Relaxed structures from a DFT study of Si3Ge (P-4m2) with Te on 6.25% of the Ge sites (7.5×10²⁰ cm⁻³); ordered alloy, periodic array of neutral dopants, at the undoped r2SCAN lattice

They can include metastable forms, forms that only their symmetry keeps from distorting, and reference structures, such as a clean host or a free molecule. Many lattices were held, and may come from another functional.

A doped cell (15 Ge, 48 Si and 1 Te atoms), relaxed in r2SCAN on the undoped crystal's lattice:
64
Lattice="0 0 -10.9852 7.7711 7.7711 5.4926 7.7711 -7.7711 -5.4926" pbc="T T T"
Si 7.771 -5.618 -14.916
Si 5.824 -3.875 -12.377
Si 9.718 -3.875 -12.377
Ge 7.771 -3.884 -10.984
Te 0 -0.001 -10.984
Ge 3.929 -0.001 -10.958
Ge 7.772 -0.001 -10.979
Ge 11.614 -0.001 -10.958
Si 7.771 -5.83 -9.592
Si 3.889 -1.949 -9.573
Si 7.771 -1.946 -9.578
Si 11.654 -1.949 -9.574
Si 3.889 1.945 -9.572
Si 7.771 1.942 -9.577
Si 11.653 1.945 -9.572
Si 5.822 -5.793 -8.274
Si 9.72 -5.794 -8.275
Si 1.979 -1.952 -8.199
Si 13.562 -1.951 -8.2
Si 5.832 -1.94 -8.238
Si 9.71 -1.941 -8.238
Si 1.98 1.947 -8.2
Si 5.833 1.937 -8.236
Si 9.709 1.937 -8.236
Si 13.563 1.947 -8.2
Si 5.825 -3.883 -6.902
Si 9.718 -3.884 -6.902
Si 1.944 -0.003 -6.882
Si 5.828 -0.002 -6.896
Si 9.714 -0.002 -6.896
Si 13.597 -0.002 -6.882
Si 5.825 3.881 -6.901
Si 9.717 3.881 -6.901
Ge 3.895 -3.896 -5.491
Ge 7.771 -3.845 -5.516
Ge 3.891 -0.002 -5.49
Ge 7.771 -0.003 -5.493
Ge 11.651 -0.002 -5.49
Ge 7.771 3.842 -5.513
Ge 3.894 3.891 -5.491
Ge 11.647 3.891 -5.491
Si 3.899 -1.949 -4.097
Si 7.771 -1.934 -4.08
Si 11.643 -1.949 -4.097
Si 3.899 1.945 -4.097
Si 7.771 1.93 -4.079
Si 11.644 1.945 -4.097
Si 7.771 5.615 -3.929
Si 5.827 -1.946 -2.743
Si 9.715 -1.946 -2.744
Si 5.827 1.942 -2.743
Si 9.715 1.942 -2.744
Si 2.157 -0.001 -1.559
Si 13.385 -0.001 -1.559
Si 5.84 -0.002 -1.408
Si 9.703 -0.002 -1.408
Si 5.824 3.871 -1.39
Si 9.718 3.871 -1.391
Ge 3.876 3.875 0.002
Ge 7.771 3.88 0.002
Ge 7.771 7.769 0.002
Si 7.771 5.826 1.394
Si 5.821 5.79 2.711
Si 9.721 5.79 2.711
